Relaxed crystal structures

CsTcO4 (I41/a), relaxed in r2SCAN:
{"group": "I4_1/a", "origin": 2, "cell": {"a": 5.993, "c": 14.216}, "sites": [["Cs", "4b", 0, 0.25, 0.625], ["Tc", "4a", 0, 0.25, 0.125], ["O", "16f", 0.0801, 0.0296, 0.1941]]}

GeSiO4 (R3), relaxed in r2SCAN:
{"group": "R3", "cell": {"a": 12.511, "c": 7.63}, "sites": [["Si", "9b", -0.0077, 0.7449, 0.5], ["Ge", "9b", 0.7493, 0.7563, 0.5291], ["O", "9b", 0.1076, 0.1948, 0.5009], ["O", "9b", 0.1902, 0.3874, 0.1128], ["O", "9b", 0.7247, 0.7233, 0.752], ["O", "9b", 0.99, 0.69, 0.6921]]}

AlVO4 (Pnnm), relaxed in r2SCAN:
{"group": "Pnnm", "cell": {"a": 8.72, "b": 8.754, "c": 5.651}, "sites": [["Al", "4g", 0.096, 0.2575, 0], ["V", "4g", 0.2585, -0.0961, 0], ["O", "4g", 0.2079, 0.0914, 0], ["O", "4g", -0.0977, 0.2047, 0], ["O", "8h", 0.137, 0.3637, 0.2534]]}

AlVO4 (P21/c), relaxed in r2SCAN:
{"group": "P2_1/n", "cell": {"a": 8.506, "b": 8.31, "c": 5.589, "beta": 95.14}, "sites": [["Al", "4e", 0.082, 0.2742, -0.0662], ["V", "4e", 0.2704, -0.0812, 0.0564], ["O", "4e", 0.2093, 0.1087, -0.0125], ["O", "4e", -0.1107, 0.2031, -0.0527], ["O", "4e", 0.1319, 0.4142, 0.1623], ["O", "4e", 0.1092, 0.3507, -0.3503]]}

LiTcO4 (P21/c), relaxed in r2SCAN:
{"group": "P2_1/n", "cell": {"a": 8.746, "b": 7.982, "c": 6.13, "beta": 97.32}, "sites": [["Li", "4e", 0.0533, 0.3259, -0.0957], ["Tc", "4e", 0.2769, -0.0446, 0.0733], ["O", "4e", 0.2223, 0.1522, -0.0115], ["O", "4e", -0.1164, 0.1638, -0.0856], ["O", "4e", 0.1177, 0.4669, 0.1693], ["O", "4e", 0.1138, 0.367, -0.3912]]}

BeWO4 (P21/c), relaxed in r2SCAN:
{"group": "P2_1/n", "cell": {"a": 8.481, "b": 8.319, "c": 5.46, "beta": 93.99}, "sites": [["Be", "4e", 0.0882, 0.2699, -0.0539], ["W", "4e", 0.2608, -0.0904, 0.0412], ["O", "4e", 0.1984, 0.1096, -0.0195], ["O", "4e", -0.0932, 0.2163, -0.0223], ["O", "4e", 0.1464, 0.3954, 0.1587], ["O", "4e", 0.1068, 0.3452, -0.3225]]}

AlVO4 (P21/c), relaxed in r2SCAN:
{"group": "P2_1/n", "cell": {"a": 8.552, "b": 8.407, "c": 5.59, "beta": 94.57}, "sites": [["V", "4e", 0.0858, 0.2689, -0.059], ["Al", "4e", 0.2686, -0.0843, 0.0502], ["O", "4e", 0.2076, 0.111, -0.0137], ["O", "4e", -0.1016, 0.2055, -0.0448], ["O", "4e", 0.1336, 0.4036, 0.1633], ["O", "4e", 0.1103, 0.3496, -0.3336]]}

AlAsO4 (P3121), relaxed in r2SCAN:
{"group": "P3_121", "cell": {"a": 5.034, "c": 11.266}, "sites": [["Al", "3a", 0.4575, 0, "1/3"], ["As", "3b", 0.4557, 0, "5/6"], ["O", "6c", 0.4067, 0.2983, 0.3858], ["O", "6c", 0.4041, 0.2864, 0.88]]}
